Relaxed point defects in Bi3VO7 (P-1)

Each is one defect in a periodic cell, named by the atoms that it adds and removes. Nearby atoms may have rearranged, and its site needn't be the most stable one. Unless it was free, the lattice is the bulk crystal's, which may come from another functional.

One O vacancy (Bi24O55V8, charge +2), loosely relaxed in r2SCAN:
87
Lattice="5.5054 -8.5269 0.0891 5.9641 8.5668 0.0122 0.7191 2.1506 14.0241" pbc="T T T"
Bi 7.244 -1.071 0.708
O 3.913 -2.36 0.764
O 9.698 -2.378 0.754
Bi 1.553 -1.062 0.797
O 5.072 3.434 1.131
O 4.685 -5.143 1.167
O 8.701 0.595 1.2
O 2.971 0.654 1.225
O 5.884 0.668 1.213
O 5.614 -7.906 1.282
Bi 6.653 -6.114 1.764
V 4.731 4.984 1.816
V 4.43 -3.571 1.864
Bi 6.995 2.386 1.86
O 5.956 -3.123 2.535
O 6.198 5.531 2.541
O 7.726 -0.979 3.033
Bi 9.748 0.005 3.002
Bi 4.108 0.08 2.981
O 2.013 -0.892 3.124
O 3.546 4.818 3.073
O 3.287 -3.696 3.156
O 5.881 1.983 3.724
O 5.712 -6.525 3.76
O 8.825 1.722 3.834
O 3.103 1.74 3.851
Bi 7.312 -2.592 4.303
Bi 7.586 6.007 4.372
Bi 4.372 3.127 4.921
Bi 10.055 3.087 5.006
O 5.834 -1.111 5.324
Bi 1.321 0.972 5.255
O 6.041 7.464 5.279
O 8.766 -1.245 5.531
Bi 7.055 0.955 5.519
O 3.058 -1.263 5.58
O 2.102 3.166 6.036
O 7.807 3.14 6.132
O 5.078 1.628 6.309
V 4.708 6.963 6.326
V 4.531 -1.657 6.396
O 10.823 1.598 6.361
O 4.694 -3.301 6.523
O 4.83 5.333 6.549
O 7.169 0.667 7.816
V 2.025 2.932 7.759
V 7.74 3.785 7.773
O 7.816 5.434 7.764
O 1.875 1.197 7.919
O 4.569 -0.947 8.012
O 10.106 -0.78 8.005
O 3.432 3.469 8.534
Bi 5.191 1.275 8.552
O 9.137 3.216 8.65
O 6.146 -4.994 8.668
Bi 10.743 1.286 8.695
O 6.361 3.336 8.785
Bi 2.234 -0.827 9.216
Bi 7.818 -0.833 9.203
Bi 4.535 -3.72 9.683
Bi 4.861 4.814 9.792
O 9.127 0.57 10.168
O 6.518 8.671 10.256
O 6.422 0.315 10.409
O 3.444 0.432 10.446
O 8.742 6.066 10.785
O 8.699 -2.505 11.043
Bi 8.13 2.236 11.129
O 4.425 3.216 11.065
O 10.227 3.27 11.059
Bi 2.43 2.184 11.212
O 5.931 -2.808 11.267
O 6.189 5.29 11.602
V 7.397 -2.683 12.185
Bi 5.227 -0.151 12.235
V 7.71 5.821 12.206
Bi 5.481 8.35 12.263
O 6.589 10.082 12.822
O 3.538 1.608 12.937
O 6.353 1.601 12.85
O 9.26 1.59 12.858
O 7.425 7.344 12.953
O 7.194 -1.22 13.054
O 7.625 -4.06 13.195
O 8.33 4.635 13.259
Bi 5.016 3.275 13.386
Bi 10.73 3.275 13.397

One O vacancy (Bi24O55V8, charge +1, atomic moments summing to 0.9 μB), loosely relaxed in r2SCAN:
87
Lattice="5.5054 -8.5269 0.0891 5.9641 8.5668 0.0122 0.7191 2.1506 14.0241" pbc="T T T"
O 3.884 -2.379 0.739
Bi 7.25 -1.073 0.707
O 9.653 -2.389 0.767
Bi 1.548 -1.062 0.776
O 4.706 -5.143 1.157
O 2.977 0.641 1.208
O 8.704 0.597 1.211
O 5.887 0.661 1.211
O 5.052 3.428 1.151
O 5.623 -7.899 1.304
Bi 6.678 -6.12 1.776
V 4.428 -3.573 1.843
V 4.703 4.98 1.824
Bi 6.985 2.374 1.871
O 5.947 -3.088 2.507
O 6.17 5.537 2.536
O 7.745 -0.984 3.042
Bi 9.769 0.01 2.997
Bi 4.121 0.071 2.962
O 3.286 -3.706 3.134
O 2.034 -0.931 3.084
O 3.523 4.81 3.088
O 5.89 1.945 3.724
O 5.728 -6.457 3.769
O 3.113 1.729 3.812
O 8.839 1.729 3.823
Bi 7.306 -2.597 4.301
Bi 7.572 6.01 4.357
Bi 4.34 3.117 4.944
Bi 10.056 3.112 4.977
O 5.842 -1.103 5.33
Bi 1.349 1.013 5.291
O 6.024 7.442 5.281
Bi 7.06 0.955 5.517
O 3.07 -1.292 5.561
O 8.751 -1.3 5.556
O 2.208 3.071 5.997
O 7.801 3.147 6.124
O 5.087 1.607 6.307
O 10.832 1.645 6.346
V 4.71 6.927 6.334
V 4.539 -1.664 6.394
O 4.74 -3.307 6.539
O 4.857 5.298 6.578
O 7.82 5.442 7.748
O 7.188 0.68 7.819
O 1.704 1.106 7.848
V 2.008 2.925 7.794
V 7.744 3.793 7.764
O 4.55 -0.944 7.995
O 10.119 -0.798 7.999
Bi 5.181 1.297 8.555
O 9.137 3.232 8.643
O 3.504 3.41 8.579
Bi 10.781 1.3 8.665
O 6.368 3.341 8.78
O 6.148 -5.102 8.892
Bi 2.213 -0.792 9.191
Bi 7.839 -0.818 9.211
Bi 4.562 -3.724 9.672
Bi 4.837 4.806 9.741
O 9.122 0.571 10.203
O 6.517 8.701 10.272
O 6.402 0.293 10.401
O 3.437 0.485 10.39
O 8.768 6.116 10.825
O 8.706 -2.488 11.055
Bi 8.126 2.256 11.125
O 4.431 3.241 11.08
O 10.161 3.309 11.087
Bi 2.427 2.219 11.183
O 5.95 -2.866 11.287
O 6.22 5.3 11.586
V 7.411 -2.676 12.197
Bi 5.215 -0.15 12.229
V 7.719 5.843 12.212
Bi 5.486 8.367 12.241
O 6.561 10.11 12.821
O 3.53 1.616 12.919
O 6.33 1.594 12.855
O 9.234 1.618 12.87
O 7.171 -1.202 13.049
O 7.398 7.364 12.97
O 7.685 -4.035 13.221
O 8.342 4.655 13.27
Bi 5.008 3.284 13.361
Bi 10.691 3.296 13.385

One V vacancy (Bi24O56V7, charge -5), loosely relaxed in r2SCAN:
87
Lattice="5.5054 -8.5269 0.0891 5.9641 8.5668 0.0122 0.7191 2.1506 14.0241" pbc="T T T"
Bi 1.405 -1.042 0.415
Bi 7.122 -1.056 0.654
O 4.083 -2.381 0.815
O 9.574 -2.368 0.854
O 4.916 -5.1 1.129
O 5.013 3.437 1.13
O 5.686 -7.905 1.239
O 2.936 0.533 1.17
O 5.847 0.638 1.2
O 8.607 0.598 1.346
V 4.341 -3.685 1.897
Bi 6.979 2.326 1.884
V 4.478 4.902 1.85
Bi 6.869 -6.279 1.967
O 3.089 4.545 2.833
O 8.851 4.507 2.771
O 1.976 -1.197 2.86
Bi 3.984 -0.214 2.913
O 5.729 5.447 2.902
Bi 9.716 -0.151 3.018
O 5.515 -3.237 3.092
O 7.702 -1.137 3.117
O 3.094 1.534 3.671
O 5.93 1.82 3.716
O 5.698 -6.67 3.789
O 8.88 1.565 3.933
Bi 7.501 5.899 4.283
Bi 7.292 -2.722 4.456
Bi 4.219 3.083 4.85
Bi 10.119 3.058 4.88
O 3.2 -1.376 5.216
O 6.102 7.336 5.258
O 8.847 -1.392 5.538
O 5.889 -1.217 5.469
Bi 7.018 0.924 5.491
Bi 1.44 1.123 5.563
O 2.227 3.114 5.68
O 7.914 3.051 6.104
O 5.001 1.598 6.22
V 4.813 6.722 6.289
V 4.463 -1.741 6.353
O 10.918 1.8 6.373
O 4.939 5.052 6.41
O 4.562 -3.388 6.557
O 7.792 5.458 7.58
O 7.072 0.562 7.748
V 7.81 3.797 7.709
O 4.193 -0.867 7.833
O 1.454 0.541 7.856
O 4.802 7.397 7.853
Bi 5.084 1.271 8.481
O 6.386 3.316 8.636
Bi 10.94 1.279 8.7
O 9.12 3.296 8.679
O 6.65 -2.587 8.773
O 3.516 3.311 8.821
Bi 7.818 -0.909 9.192
Bi 2.151 -0.914 9.272
O 6.078 -5.535 9.369
Bi 4.899 4.769 9.54
Bi 5.028 -3.714 9.648
O 3.347 0.64 10.183
O 6.232 0.164 10.308
O 6.443 8.609 10.315
O 9.306 0.721 10.549
Bi 2.533 2.593 10.617
O 8.771 -2.525 11.088
Bi 8.155 2.386 11.096
O 4.694 3.374 11.114
O 6.819 5.475 11.115
O 9.928 3.551 11.31
O 3.368 -2.028 11.456
O 6.194 -3.485 11.643
Bi 5.286 8.468 12.13
Bi 5.124 -0.09 12.181
V 7.596 -2.725 12.333
V 7.929 6.016 12.301
O 3.54 1.68 12.802
O 7.15 -1.167 12.92
O 6.321 1.586 12.879
O 11.875 1.659 12.881
O 9.075 1.771 13.008
O 7.244 7.42 13.052
Bi 4.953 3.304 13.358
Bi 10.583 3.425 13.379
O 2.748 4.764 13.444
O 8.282 4.756 13.462

One V vacancy (Bi24O56V7, charge -4, atomic moments summing to 0.9 μB), loosely relaxed in r2SCAN:
87
Lattice="5.5054 -8.5269 0.0891 5.9641 8.5668 0.0122 0.7191 2.1506 14.0241" pbc="T T T"
Bi 1.458 -1.05 0.453
O 3.975 -2.442 0.706
Bi 7.17 -1.098 0.71
O 9.582 -2.431 0.809
O 5.7 -7.904 1.2
O 4.887 -5.126 1.155
O 2.947 0.535 1.18
O 5.876 0.596 1.241
O 5.063 3.422 1.199
O 8.656 0.537 1.316
V 4.302 -3.679 1.855
Bi 7.003 2.294 1.898
V 4.473 4.891 1.867
Bi 6.862 -6.27 1.962
O 3.066 4.539 2.829
O 8.844 4.537 2.792
O 1.947 -1.163 2.863
Bi 3.981 -0.201 2.947
O 5.676 5.516 2.931
O 5.504 -3.124 2.976
Bi 9.768 -0.14 3.026
O 7.746 -1.134 3.096
O 3.119 1.562 3.684
O 5.965 1.852 3.738
O 5.698 -6.678 3.783
O 8.888 1.574 3.913
Bi 7.471 5.937 4.3
Bi 7.25 -2.706 4.419
Bi 4.218 3.117 4.871
Bi 10.121 3.073 4.881
O 3.178 -1.311 5.178
O 6.06 7.347 5.321
O 5.879 -1.144 5.424
O 8.81 -1.418 5.526
Bi 7.052 0.962 5.491
Bi 1.44 1.135 5.551
O 2.235 3.125 5.694
O 7.938 3.1 6.09
O 5.051 1.655 6.241
V 4.451 -1.674 6.309
V 4.748 6.742 6.331
O 10.917 1.809 6.378
O 4.565 -3.321 6.473
O 4.883 5.08 6.497
O 7.726 5.527 7.518
V 7.841 3.873 7.683
O 4.162 -0.805 7.786
O 1.417 0.535 7.842
O 7.151 0.603 7.785
O 10.144 -1.069 7.978
Bi 5.099 1.323 8.476
O 9.226 3.467 8.585
Bi 10.947 1.306 8.69
O 6.462 3.334 8.658
O 3.58 3.278 8.826
O 6.438 -2.403 8.996
Bi 2.162 -0.9 9.238
Bi 7.819 -0.815 9.252
O 6.132 -5.541 9.365
Bi 4.947 4.776 9.543
Bi 4.958 -3.836 9.811
O 3.364 0.634 10.174
O 6.419 8.59 10.293
O 6.324 0.354 10.369
O 9.125 0.596 10.448
Bi 2.575 2.595 10.636
O 8.73 -2.537 11.041
O 6.866 5.423 11.033
O 4.73 3.397 11.137
Bi 7.998 2.257 11.174
O 9.928 3.372 11.255
O 3.443 -2.174 11.447
O 6.227 -3.674 11.742
Bi 5.101 -0.075 12.182
V 7.956 5.927 12.248
Bi 5.372 8.371 12.166
V 7.598 -2.766 12.329
O 3.566 1.697 12.809
O 6.397 10.116 12.802
O 7.079 -1.222 12.873
O 6.333 1.568 12.905
O 9.086 1.659 12.975
O 7.269 7.354 12.983
Bi 4.977 3.315 13.393
Bi 10.606 3.328 13.361
O 8.226 4.653 13.395
O 2.848 4.828 13.467

One Bi vacancy (Bi23O56V8, charge -3), loosely relaxed in r2SCAN:
87
Lattice="5.5054 -8.5269 0.0891 5.9641 8.5668 0.0122 0.7191 2.1506 14.0241" pbc="T T T"
O 9.493 -2.493 0.764
Bi 1.568 -1.06 0.771
Bi 7.324 -1.06 0.804
O 4.175 -5.142 0.938
O 3.985 -2.331 0.884
O 3.104 0.482 1.202
O 11.404 0.369 1.313
O 8.69 0.616 1.334
O 5.915 0.659 1.286
O 5.1 3.45 1.27
V 4.198 -3.736 1.856
Bi 7.157 2.324 1.946
V 4.613 4.97 1.868
O 5.989 5.732 2.604
O 5.588 -3.56 2.898
O 7.5 -1.135 3.035
Bi 4.065 -0.1 3.014
O 8.808 4.682 2.994
O 2.001 -1 3.082
Bi 10.066 0.087 3.061
O 3.443 4.727 3.126
O 5.498 -6.877 3.837
O 8.78 1.729 3.802
O 6.021 2.005 3.802
O 3.193 1.56 3.982
Bi 7.22 -2.718 4.324
Bi 7.468 5.93 4.335
Bi 4.395 3.02 4.914
Bi 10.111 3.063 4.853
O 6.007 7.472 5.332
O 5.824 -1.151 5.421
Bi 1.31 0.947 5.432
O 3.087 -1.399 5.457
O 8.776 -1.337 5.485
Bi 7.112 0.907 5.555
O 2.072 3.131 6.063
O 7.865 3.074 6.161
O 5.149 1.583 6.328
V 4.672 6.89 6.339
V 4.492 -1.713 6.412
O 10.806 1.719 6.399
O 4.9 5.253 6.526
O 4.679 -3.354 6.619
O 7.79 5.455 7.638
O 7.542 -3.013 7.676
V 7.494 -4.666 7.759
O 1.432 0.588 7.811
V 7.717 3.806 7.754
O 7.156 0.602 7.878
O 4.393 -0.912 7.976
O 10.084 -0.827 7.99
Bi 5.143 1.246 8.606
Bi 10.903 1.288 8.622
O 3.345 3.349 8.606
O 6.095 -5.126 8.733
O 6.279 3.382 8.684
O 9.028 3.3 8.766
Bi 2.126 -0.855 9.247
Bi 7.861 -0.799 9.344
Bi 4.583 -3.686 9.642
Bi 4.824 4.826 9.694
O 3.399 0.504 10.33
O 6.5 8.74 10.316
O 6.275 0.289 10.394
O 9.156 0.587 10.4
O 6.309 -2.712 10.738
O 6.556 5.565 10.952
O 4.516 3.289 11.059
O 10.361 3.359 11.098
Bi 2.441 2.296 11.151
Bi 8.36 2.406 11.237
O 3.27 -2.447 11.255
O 8.962 -2.469 11.367
V 7.415 -2.736 12.08
Bi 5.156 -0.121 12.247
V 7.777 5.824 12.155
Bi 5.431 8.428 12.211
O 7.3 -4.275 12.841
O 6.696 10.083 12.761
O 6.343 1.548 12.919
O 3.559 1.65 12.862
O 6.986 -1.384 13.043
O 9.394 1.649 12.95
O 7.33 7.235 13.027
O 7.925 4.418 13.123
Bi 5.122 3.223 13.521
Bi 10.99 3.315 13.629

One interstitial O atom (Bi24O57V8, charge -2), loosely relaxed in r2SCAN:
89
Lattice="5.5054 -8.5269 0.0891 5.9641 8.5668 0.0122 0.7191 2.1506 14.0241" pbc="T T T"
Bi 7.118 -1.098 0.629
Bi 1.427 -0.989 0.62
O 9.713 -2.383 0.841
O 5.752 -7.816 1.234
O 5.03 -4.967 1.18
O 5.214 3.459 1.162
O 3.026 0.549 1.25
O 8.626 0.528 1.307
O 5.883 0.626 1.297
O 4.57 -2.123 1.387
Bi 7.111 2.305 1.872
V 4.589 4.892 1.863
Bi 6.929 -6.199 2.103
V 4.566 -3.653 2.163
O 3.21 4.503 2.846
O 3.026 -3.973 2.888
O 2.03 -1.128 2.996
Bi 4.066 -0.192 2.972
Bi 9.648 -0.205 3.039
O 5.779 5.506 2.96
O 7.663 -1.182 3.139
O 5.699 -3.65 3.481
O 3.085 1.634 3.776
O 5.992 2.053 3.787
O 5.763 -6.677 3.895
O 8.856 1.57 3.899
Bi 7.556 5.877 4.332
Bi 7.442 -2.692 4.594
Bi 4.359 3.041 4.799
Bi 10.132 2.98 4.952
O 3.18 -1.398 5.376
O 6.234 7.392 5.431
O 5.913 -1.294 5.472
O 8.972 -1.105 5.486
Bi 7.039 0.902 5.547
Bi 1.396 0.93 5.612
O 2.043 3.128 6.141
O 4.981 1.543 6.21
O 7.815 3.002 6.173
V 4.505 -1.795 6.408
O 10.857 1.577 6.413
V 4.82 6.922 6.372
O 4.808 5.266 6.459
O 4.571 -3.439 6.638
O 7.419 -2.972 7.595
O 7.751 5.374 7.731
V 7.461 -4.624 7.806
O 6.984 0.49 7.788
V 7.708 3.713 7.785
O 4.309 -0.963 7.938
O 1.49 0.686 7.914
O 10.294 -0.905 8.061
Bi 5.069 1.258 8.476
Bi 10.87 1.231 8.726
O 6.27 3.257 8.698
O 3.345 3.496 8.664
O 6.108 -5.089 8.818
O 9.014 3.17 8.754
Bi 7.693 -0.961 9.349
Bi 2.129 -0.885 9.256
Bi 4.559 -3.618 9.712
Bi 4.893 4.826 9.754
O 3.436 0.443 10.338
O 9.121 0.502 10.399
O 6.399 0.576 10.354
O 6.482 8.704 10.385
O 5.927 -2.041 10.495
O 8.802 -2.587 11.025
Bi 2.423 2.276 11.048
Bi 8.117 2.228 11.14
O 4.438 3.247 11.074
O 10.255 3.39 11.176
O 9.018 6.117 11.173
O 6.363 5.26 11.47
Bi 5.321 -0.393 11.941
O 6.774 -4.172 12.291
V 7.752 5.844 12.323
Bi 5.337 8.395 12.263
V 7.832 -2.819 12.477
O 6.512 10.102 12.843
O 7.167 -1.253 12.895
O 6.411 1.536 12.865
O 9.245 1.622 12.911
O 3.37 1.817 12.919
O 7.34 7.359 13.015
Bi 5.031 3.254 13.399
Bi 10.79 3.361 13.362
O 8.269 4.661 13.455
O 3.367 5.245 13.635

One interstitial V atom (Bi24O56V9, charge +5), loosely relaxed in r2SCAN:
89
Lattice="5.5054 -8.5269 0.0891 5.9641 8.5668 0.0122 0.7191 2.1506 14.0241" pbc="T T T"
Bi 1.398 -1.203 0.518
O 9.127 -2.558 0.579
Bi 7.4 -1.195 0.576
O 4.132 -5.186 1.129
O 4 -2.227 1.113
O 2.829 0.503 1.203
O 5.612 -7.974 1.254
O 8.791 0.563 1.28
O 4.326 3.61 1.408
Bi 6.926 -6.334 1.804
Bi 7.988 2.528 1.793
O 5.783 1.261 1.875
V 4.246 -3.691 2
V 3.941 5.37 2.15
V 4.866 2.486 2.626
O 5.422 6.007 2.616
O 8.155 -1.891 2.797
Bi 3.81 -0.525 2.893
O 5.672 -3.626 2.962
O 1.741 -1.092 2.979
Bi 10.244 0.123 3.063
O 8.866 4.741 3.1
O 3.587 1.684 3.548
O 3.317 4.403 3.591
O 5.702 -6.787 3.712
O 8.911 1.786 3.696
O 5.889 3.211 3.807
Bi 7.282 5.922 4.375
Bi 7.198 -2.822 4.543
Bi 10.141 3.131 4.976
O 3.047 -1.451 5.226
O 5.767 -1.031 5.246
O 6.025 7.608 5.336
O 8.755 -1.275 5.537
Bi 4.276 3.338 5.52
Bi 1.346 0.966 5.576
Bi 7.178 0.853 5.717
O 7.334 -5.236 6.15
V 4.46 -1.667 6.246
O 8.086 2.995 6.206
O 5.271 1.601 6.331
O 10.844 1.621 6.326
V 4.694 6.977 6.323
O 4.772 -3.29 6.403
O 5.041 5.315 6.371
O 7.814 5.461 7.492
O 7.369 -2.945 7.741
V 7.826 3.83 7.746
V 7.439 -4.6 7.802
O 4.278 -0.882 7.817
O 7.204 0.475 7.837
O 1.432 0.618 7.761
O 10.109 -0.873 8.008
O 3.521 3.487 8.271
Bi 5.17 1.174 8.609
Bi 10.912 1.299 8.65
O 6.401 3.347 8.691
O 9.148 3.434 8.794
O 6.224 -5.192 8.924
Bi 2.157 -0.954 9.091
Bi 7.954 -0.925 9.321
Bi 4.93 4.721 9.708
Bi 4.684 -3.684 9.786
O 3.416 0.385 10.225
O 9.214 0.542 10.316
O 6.583 8.775 10.311
O 6.368 0.242 10.373
O 4.335 3.115 10.915
O 8.882 5.911 10.947
Bi 2.236 1.982 11.004
Bi 8.264 2.307 11.04
O 10.326 3.257 11.109
O 8.882 -2.498 11.34
O 6.114 -2.812 11.419
O 6.35 4.893 11.553
Bi 5.363 8.292 12.127
Bi 5.308 -0.146 12.217
V 7.764 5.658 12.241
V 7.525 -2.6 12.388
O 3.42 1.557 12.804
O 6.552 9.98 12.832
O 9.286 1.613 12.859
O 6.294 1.685 12.854
O 7.292 7.171 12.893
Bi 4.848 3.279 13.06
O 7.239 -1.042 13.16
Bi 10.779 3.269 13.346
O 8.471 4.584 13.402
O 7.692 -3.947 13.464

One interstitial V atom (Bi24O56V9, charge +4, atomic moments summing to 0.9 μB), loosely relaxed in r2SCAN:
89
Lattice="5.5054 -8.5269 0.0891 5.9641 8.5668 0.0122 0.7191 2.1506 14.0241" pbc="T T T"
O 9.224 -2.497 0.493
Bi 1.414 -1.197 0.547
Bi 7.482 -1.234 0.646
O 4.092 -5.181 1.087
O 3.98 -2.237 1.058
O 2.864 0.495 1.182
O 5.63 -7.968 1.257
O 8.798 0.568 1.281
O 4.353 3.569 1.386
Bi 1.458 2.179 1.725
Bi 7.962 2.533 1.801
V 4.238 -3.691 1.959
O 5.787 1.268 1.954
V 4.076 5.354 2.159
O 5.563 6.024 2.637
V 4.838 2.503 2.668
O 8.189 -1.911 2.762
O 5.695 -3.634 2.876
Bi 3.843 -0.514 2.895
O 1.781 -1.06 2.981
Bi 10.268 0.138 3.067
O 8.873 4.756 3.084
O 3.548 1.649 3.543
O 3.366 4.372 3.646
O 5.718 -6.765 3.714
O 8.916 1.798 3.693
O 5.874 3.216 3.862
Bi 7.272 5.932 4.341
Bi 7.237 -2.861 4.469
Bi 10.13 3.146 4.984
O 3.063 -1.406 5.225
O 5.779 -1.034 5.274
O 6.027 7.632 5.321
O 8.769 -1.301 5.535
Bi 1.344 0.986 5.574
Bi 4.275 3.364 5.557
Bi 7.164 0.829 5.718
O 7.292 -5.214 6.16
O 8.095 3 6.21
V 4.457 -1.656 6.253
O 5.268 1.576 6.326
O 10.836 1.629 6.333
V 4.713 6.982 6.314
O 4.718 -3.291 6.409
O 5.088 5.326 6.366
O 7.815 5.467 7.514
V 7.82 3.834 7.749
V 7.403 -4.586 7.809
O 7.315 -2.934 7.759
O 4.269 -0.876 7.833
O 7.195 0.457 7.838
O 1.424 0.627 7.755
O 10.127 -0.873 8.002
O 3.5 3.515 8.245
Bi 5.151 1.152 8.614
Bi 10.904 1.292 8.67
O 6.388 3.352 8.678
O 9.139 3.434 8.799
O 6.197 -5.193 8.934
Bi 2.127 -0.935 9.105
Bi 7.949 -0.938 9.318
Bi 4.92 4.723 9.695
Bi 4.667 -3.67 9.785
O 3.4 0.395 10.223
O 6.326 0.159 10.343
O 9.174 0.555 10.306
O 6.592 8.816 10.324
O 4.322 3.123 10.886
Bi 2.176 1.966 11.01
O 8.888 5.954 10.986
Bi 8.244 2.319 11.055
O 10.307 3.276 11.109
O 8.882 -2.512 11.34
O 6.114 -2.888 11.418
O 6.355 4.913 11.529
Bi 5.282 -0.144 12.22
Bi 5.299 8.264 12.237
V 7.751 5.668 12.255
V 7.521 -2.627 12.381
O 3.402 1.544 12.795
O 9.297 1.629 12.845
O 6.275 1.684 12.768
O 6.545 9.968 12.845
Bi 4.833 3.259 13.021
O 7.263 7.157 12.954
O 7.215 -1.076 13.139
Bi 10.778 3.281 13.342
O 8.444 4.564 13.394
O 7.712 -3.959 13.477

One interstitial Bi atom (Bi25O56V8, charge +5), loosely relaxed in r2SCAN:
89
Lattice="5.5054 -8.5269 0.0891 5.9641 8.5668 0.0122 0.7191 2.1506 14.0241" pbc="T T T"
Bi 1.481 -1.097 0.623
O 9.583 -2.046 0.738
Bi 7.265 -0.873 0.729
O 3.963 -2.375 0.998
O 5.545 4.131 1.087
O 4.61 -5.211 1.24
O 5.581 -7.995 1.286
O 2.984 0.366 1.32
O 8.788 0.687 1.252
O 6.11 1.013 1.355
V 4.571 5.324 1.833
Bi 6.502 -6.187 1.867
Bi 7.627 2.527 1.907
V 4.332 -3.669 2.029
Bi 4.386 2.318 1.966
O 3.275 4.438 2.584
O 5.726 -3.327 2.974
O 7.83 -1.112 3.009
O 1.758 -1.173 3.091
Bi 9.868 -0.01 3.061
O 5.42 6.074 3.126
O 3.018 -3.878 3.154
Bi 3.771 -0.604 3.17
O 5.84 2.665 3.567
O 8.733 1.743 3.804
O 5.571 -6.628 3.873
O 3.312 1.476 3.889
Bi 7.378 -2.632 4.359
Bi 7.243 5.865 4.474
Bi 9.958 3.122 4.999
Bi 4.315 3.08 5.139
O 3.081 -1.477 5.348
O 5.831 -1.305 5.382
Bi 1.291 0.997 5.505
O 6.097 7.523 5.459
O 8.792 -1.091 5.559
Bi 7.036 0.821 5.589
O 1.96 3.158 6.123
O 7.843 2.958 6.195
O 5.099 1.564 6.329
V 4.452 -1.807 6.385
V 4.691 6.998 6.37
O 10.711 1.609 6.488
O 4.79 5.345 6.46
O 4.56 -3.435 6.634
O 7.728 5.342 7.645
O 7.064 0.387 7.734
O 1.328 0.633 7.742
V 7.41 -4.715 7.841
V 7.79 3.698 7.787
O 7.212 -3.063 7.855
O 4.216 -0.974 7.928
O 10.133 -0.8 8.078
O 3.393 3.453 8.524
Bi 5.113 1.137 8.643
Bi 10.878 1.27 8.615
O 9.24 3.229 8.67
O 6.428 3.191 8.781
O 6.07 -5.38 8.866
Bi 2.085 -0.951 9.104
Bi 7.926 -0.924 9.193
Bi 4.677 -3.703 9.695
Bi 4.937 4.696 9.748
O 9.209 0.769 9.961
O 3.308 0.383 10.227
O 6.403 8.915 10.223
O 6.35 0.132 10.332
O 8.829 5.888 10.782
O 4.41 3.032 10.916
Bi 2.245 2.05 11.033
Bi 8.236 2.413 11.038
O 10.236 3.329 11.098
O 8.916 -2.619 11.178
O 6.139 -3.059 11.343
O 6.41 4.801 11.608
Bi 5.365 -0.257 12.236
V 7.783 5.731 12.168
Bi 5.36 8.441 12.247
V 7.565 -2.743 12.266
O 7.278 7.323 12.595
O 3.402 1.537 12.812
O 6.308 1.573 12.826
O 6.579 10.093 12.773
O 9.222 1.744 12.863
O 7.262 -1.194 12.995
Bi 4.874 3.149 13.035
O 7.816 -3.993 13.42
Bi 10.75 3.357 13.362
O 8.598 4.854 13.388

One interstitial Bi atom (Bi25O56V8, charge +3), loosely relaxed in r2SCAN:
89
Lattice="5.5054 -8.5269 0.0891 5.9641 8.5668 0.0122 0.7191 2.1506 14.0241" pbc="T T T"
Bi 1.429 -1.082 0.565
Bi 7.273 -0.844 0.755
O 9.629 -1.943 0.871
O 4.119 -2.307 1.016
O 5.583 4.202 1.104
O 5.579 -7.976 1.239
O 4.667 -5.164 1.178
O 2.951 0.366 1.281
O 8.794 0.716 1.27
O 6.117 1.018 1.317
Bi 6.537 -6.185 1.851
Bi 4.399 2.335 1.89
Bi 7.632 2.562 1.934
V 4.582 5.351 1.884
V 4.368 -3.657 2.021
O 3.255 4.429 2.527
O 2.962 -3.871 3.007
O 7.793 -1.077 3.037
Bi 9.879 0.004 3.047
O 5.691 -3.404 3.095
O 1.725 -1.175 3.093
Bi 3.744 -0.606 3.114
O 5.363 6.035 3.26
O 5.858 2.692 3.493
O 5.571 -6.65 3.761
O 3.358 1.501 3.772
O 8.742 1.753 3.796
Bi 7.415 -2.612 4.399
Bi 7.257 5.858 4.506
Bi 10.037 3.108 4.957
Bi 4.315 3.053 5.089
O 3.127 -1.511 5.313
O 5.879 -1.32 5.406
Bi 1.274 0.965 5.528
O 8.815 -1.068 5.557
Bi 7.102 0.832 5.649
O 6.141 7.462 5.565
O 1.976 3.144 6.058
O 7.898 2.951 6.183
O 5.107 1.538 6.28
O 10.75 1.594 6.304
V 4.482 -1.821 6.377
O 4.735 5.285 6.417
V 4.677 6.946 6.404
O 4.568 -3.443 6.683
O 7.584 5.404 7.467
O 7.332 -2.994 7.649
V 7.713 3.776 7.732
V 7.458 -4.644 7.757
O 7.132 0.489 7.804
O 1.371 0.668 7.75
O 4.251 -0.958 7.887
O 10.112 -0.919 8.111
O 3.428 3.488 8.472
Bi 5.08 1.131 8.638
Bi 10.839 1.323 8.606
O 6.348 3.243 8.702
O 9.084 3.433 8.737
O 6.152 -5.213 8.805
Bi 2.03 -0.941 9.063
Bi 7.906 -0.93 9.266
Bi 4.649 -3.707 9.693
Bi 4.905 4.701 9.692
O 3.302 0.369 10.171
O 6.204 0.047 10.309
O 9.109 0.534 10.349
O 6.49 8.834 10.295
O 8.783 5.856 10.785
O 4.408 3.017 10.861
Bi 2.196 2.006 10.974
Bi 8.238 2.338 11.049
O 10.273 3.251 11.049
O 8.809 -2.669 11.11
O 6.04 -3.079 11.459
O 6.336 4.845 11.649
V 7.76 5.721 12.179
Bi 5.373 8.433 12.162
V 7.526 -2.762 12.273
Bi 5.34 -0.289 12.262
O 7.312 7.315 12.638
O 3.374 1.518 12.763
O 6.306 1.554 12.779
O 6.57 10.104 12.751
O 9.219 1.788 12.91
O 7.268 -1.196 12.987
Bi 4.866 3.137 12.967
Bi 10.728 3.381 13.337
O 7.855 -4.006 13.407
O 8.602 4.832 13.378
